Relaxed point defects in NaHf2N3 (P-3m1)

Each is one defect in a periodic cell, named by the atoms that it adds and removes. Nearby atoms may have rearranged, and its site needn't be the most stable one. Unless it was free, the lattice is the bulk crystal's, which may come from another functional.

One N vacancy (Hf24N35Na12), relaxed in PBEsol:
71
Lattice="6.4472 0 -8.2907 -3.2236 5.5834 -8.2907 0 0 24.8721" pbc="T T T"
N 3.224 5.577 -12.428
Hf 1.619 4.652 -11.014
N 3.224 3.712 -10.027
Na 4.809 2.803 -8.305
N 3.243 1.85 -6.518
N -1.612 4.676 -6.518
N 1.617 4.65 -6.533
Hf 0.011 3.713 -5.555
Hf 4.772 0.893 -5.477
Hf 3.229 3.719 -5.542
N 3.24 0.009 -4.146
N 1.606 2.796 -4.149
N 4.83 2.795 -4.137
Hf 0 1.861 -2.74
Hf 3.227 1.869 -2.727
Hf -1.62 4.652 -2.727
Hf 1.61 4.655 -2.735
N 1.613 0.932 -1.761
N 4.836 0.932 -1.752
N -0.002 3.723 -1.761
N 3.214 3.728 -1.736
Na 3.212 0.005 0.008
Na 6.445 0.001 0.004
Na 1.635 2.808 -0.014
Na 0.001 5.571 0.008
N 3.204 1.85 1.773
N -1.593 4.642 1.773
N 1.592 4.642 1.773
Hf 4.848 0.925 2.736
Hf 3.217 3.719 2.749
Hf 1.676 0.894 2.814
Hf 0 3.796 2.814
N 3.208 0.01 4.145
N 6.44 0.002 4.143
N -0.001 5.565 4.145
N 1.617 2.795 4.154
Hf 0 1.861 5.554
Hf 3.221 1.868 5.567
Hf -1.616 4.647 5.567
Hf 1.616 4.646 5.564
N 1.61 0.93 6.538
N 4.835 0.931 6.532
N 0.001 3.721 6.538
N 3.233 3.728 6.555
Na -1.61 2.793 8.295
Na 1.612 2.789 8.295
Na 3.226 5.555 8.277
N 0 1.861 10.031
N 3.223 1.867 10.049
N -1.617 4.65 10.049
N 1.612 4.675 10.063
Hf 1.61 0.944 11.027
Hf 4.838 0.945 11.026
Hf -0.011 3.714 11.027
Hf 3.224 3.729 11.04
N -1.606 2.796 12.434
N 1.613 2.785 12.434
N 4.835 2.784 12.432
Hf 0 1.861 13.842
Hf 3.223 1.859 13.846
Hf -1.61 4.653 13.846
N 1.612 0.93 14.823
N 4.836 0.929 14.821
N 0.001 3.723 14.823
Na 0 0.002 16.58
Na 3.234 0.007 16.589
Na -1.61 2.791 16.58
Na 1.61 2.79 16.58
N 0 1.861 18.319
Hf 1.599 0.926 19.317
N 0.007 0.003 20.723
